Relaxed crystal structures

Lu2YB6 (P6/mmm), relaxed in r2SCAN:
{"group": "P6/mmm", "cell": {"a": 3.252, "c": 11.249}, "sites": [["Y", "1a", 0, 0, 0], ["Lu", "2e", 0, 0, 0.3359], ["B", "4h", "1/3", "2/3", 0.1738], ["B", "2d", "1/3", "2/3", 0.5]]}

CaYHfB6 (P6mm), relaxed in r2SCAN:
{"group": "P6mm", "cell": {"a": 3.215, "c": 11.415}, "sites": [["Y", "1a", 0, 0, 0], ["Ca", "1a", 0, 0, 0.3439], ["Hf", "1a", 0, 0, 0.6744], ["B", "2b", "1/3", "2/3", 0.1673], ["B", "2b", "1/3", "2/3", 0.527], ["B", "2b", "1/3", "2/3", 0.8243]]}
